Relaxed structures: SrMg2Cu

In SrMg2Cu, every Cu atom was replaced by Ni, Pd, Ag or Pt. Each began in the structure of SrMg2Cu, and the atoms and the lattice relaxed within its symmetry.

SrMg2Cu (Cmcm), relaxed in BEEF-vdW (VASP):
{"group": "Cmcm", "cell": {"a": 4.377, "b": 11.231, "c": 8.381}, "sites": [["Cu", "4c", 0, 0.2306, 0.25], ["Mg", "8f", 0, 0.3402, 0.5582], ["Sr", "4c", 0, 0.0527, 0.75]]}

SrMg2Ni (Cmcm), relaxed in PBEsol (VASP):
{"group": "Cmcm", "cell": {"a": 4.232, "b": 10.904, "c": 8.09}, "sites": [["Mg", "8f", 0, 0.3337, 0.5612], ["Ni", "4c", 0, 0.231, 0.25], ["Sr", "4c", 0, 0.053, 0.75]]}

SrMg2Ni (Cmcm), relaxed in BEEF-vdW (VASP):
{"group": "Cmcm", "cell": {"a": 4.336, "b": 11.139, "c": 8.136}, "sites": [["Mg", "8f", 0, 0.3344, 0.5607], ["Ni", "4c", 0, 0.2302, 0.25], ["Sr", "4c", 0, 0.0524, 0.75]]}

SrMg2Pd (Cmcm), relaxed in r2SCAN (VASP):
{"group": "Cmcm", "cell": {"a": 4.427, "b": 11.31, "c": 8.1}, "sites": [["Mg", "8f", 0, 0.3326, 0.5601], ["Pd", "4c", 0, 0.2262, 0.25], ["Sr", "4c", 0, 0.0529, 0.75]]}

SrMg2Pd (Cmcm), relaxed in PBEsol (VASP):
{"group": "Cmcm", "cell": {"a": 4.392, "b": 11.08, "c": 8.071}, "sites": [["Mg", "8f", 0, 0.337, 0.5589], ["Pd", "4c", 0, 0.2263, 0.25], ["Sr", "4c", 0, 0.0553, 0.75]]}

SrMg2Pd (Cmcm), relaxed in BEEF-vdW (VASP):
{"group": "Cmcm", "cell": {"a": 4.473, "b": 11.299, "c": 8.209}, "sites": [["Mg", "8f", 0, 0.3384, 0.5584], ["Pd", "4c", 0, 0.2265, 0.25], ["Sr", "4c", 0, 0.0551, 0.75]]}

SrMg2Ag (Cmcm), relaxed in PBEsol (VASP):
{"group": "Cmcm", "cell": {"a": 4.439, "b": 11.205, "c": 8.416}, "sites": [["Ag", "4c", 0, 0.2283, 0.25], ["Mg", "8f", 0, 0.3437, 0.5566], ["Sr", "4c", 0, 0.0556, 0.75]]}

SrMg2Ag (Cmcm), relaxed in BEEF-vdW (VASP):
{"group": "Cmcm", "cell": {"a": 4.534, "b": 11.401, "c": 8.588}, "sites": [["Ag", "4c", 0, 0.229, 0.25], ["Mg", "8f", 0, 0.346, 0.5563], ["Sr", "4c", 0, 0.0556, 0.75]]}

SrMg2Pt (Cmcm), relaxed in PBEsol (VASP):
{"group": "Cmcm", "cell": {"a": 4.31, "b": 11.053, "c": 8.118}, "sites": [["Mg", "8f", 0, 0.3338, 0.56], ["Pt", "4c", 0, 0.2306, 0.25], ["Sr", "4c", 0, 0.0537, 0.75]]}

SrMg2Pt (Cmcm), relaxed in BEEF-vdW (VASP):
{"group": "Cmcm", "cell": {"a": 4.391, "b": 11.291, "c": 8.205}, "sites": [["Mg", "8f", 0, 0.3355, 0.5592], ["Pt", "4c", 0, 0.2298, 0.25], ["Sr", "4c", 0, 0.0536, 0.75]]}

SrMg2Pd (Cmcm), held on the lattice of SrMg2Cu, relaxed in r2SCAN (VASP):
{"group": "Cmcm", "cell": {"a": 4.321, "b": 11.307, "c": 8.272}, "sites": [["Mg", "8f", 0, 0.3332, 0.5606], ["Pd", "4c", 0, 0.2284, 0.25], ["Sr", "4c", 0, 0.0532, 0.75]]}

SrMg2Pd (Cmcm), held on the lattice of SrMg2Cu, relaxed in PBEsol (VASP):
{"group": "Cmcm", "cell": {"a": 4.302, "b": 11.026, "c": 8.237}, "sites": [["Mg", "8f", 0, 0.3375, 0.559], ["Pd", "4c", 0, 0.2284, 0.25], ["Sr", "4c", 0, 0.0554, 0.75]]}

SrMg2Pd (Cmcm), held on the lattice of SrMg2Cu, relaxed in BEEF-vdW (VASP):
{"group": "Cmcm", "cell": {"a": 4.377, "b": 11.232, "c": 8.381}, "sites": [["Mg", "8f", 0, 0.3392, 0.5583], ["Pd", "4c", 0, 0.2282, 0.25], ["Sr", "4c", 0, 0.0552, 0.75]]}
